Relaxed surfaces of Pd7Fe2 (P-31m)

Miller indices refer to the conventional cell with roughly a = 4.8 Å, c = 6.6 Å. A slab's termination, or an adsorbate's site, needn't be the most stable one. Unless it was free, the lattice is the bulk crystal's, which may come from another functional.

A (0001) slab (4 Fe and 14 Pd atoms, net moment 17.7 μB), relaxed in r2SCAN:
18
Lattice="4.7832 0 0 -2.3916 4.1424 0 0 0 25.1094" pbc="T T F"
Pd 3.143 0 7.15
Pd 0.82 1.421 7.15
Pd -1.571 2.722 7.15
Pd 0 0 9.268
Fe 2.392 1.381 9.259
Fe 0 2.762 9.259
Pd 1.631 0 11.392
Pd -0.816 1.413 11.392
Pd 1.576 2.73 11.392
Pd 3.152 0 13.717
Pd 0.816 1.413 13.717
Pd -1.576 2.73 13.717
Pd 0 0 15.841
Fe 2.392 1.381 15.85
Fe 0 2.762 15.85
Pd 1.641 0 17.959
Pd -0.82 1.421 17.959
Pd 1.571 2.722 17.959

A (2-1-11) slab (10 Fe and 35 Pd atoms, net moment 44.4 μB), relaxed in r2SCAN:
45
Lattice="8.1329 0 0 3.9132 7.1296 0 0 0 23.3523" pbc="T T F"
Pd 5.435 0.047 7.173
Pd 4.138 2.449 7.165
Pd 9.414 2.36 7.18
Pd 2.656 4.742 7.173
Pd 7.886 4.667 7.178
Pd 6.599 7.117 7.18
Pd 12.022 7.115 7.186
Fe 6.762 2.29 7.349
Fe 5.261 4.826 7.349
Pd 1.243 0.736 9.444
Fe 6.739 0.786 9.354
Pd 8.037 3.124 9.421
Pd 5.34 3.161 9.447
Fe 3.931 5.529 9.354
Pd 6.606 5.543 9.421
Pd 9.42 5.575 9.401
Pd 4.11 0.783 9.466
Pd 2.664 3.226 9.466
Pd 7.948 1.536 11.623
Pd 2.656 1.572 11.649
Pd 5.17 6.229 11.623
Fe 5.301 1.576 11.676
Fe 3.932 3.889 11.676
Pd 6.577 3.892 11.703
Pd 9.418 3.929 11.729
Pd 10.639 6.297 11.676
Pd 7.976 6.365 11.729
Pd 6.569 2.239 13.886
Pd 3.892 2.304 13.905
Pd 9.328 2.34 13.931
Pd 5.123 4.681 13.886
Pd 7.99 4.729 13.908
Pd 6.54 7.052 13.931
Fe 10.627 4.679 13.999
Pd 11.859 7.019 13.951
Fe 9.215 7.065 13.999
Fe 3.972 0.639 16.003
Fe 2.471 3.174 16.003
Pd 6.577 0.723 16.179
Pd 1.347 0.797 16.175
Pd 5.095 3.016 16.187
Pd 7.952 3.104 16.172
Pd 3.798 5.418 16.179
Pd 6.547 5.477 16.172
Pd 9.257 5.479 16.166
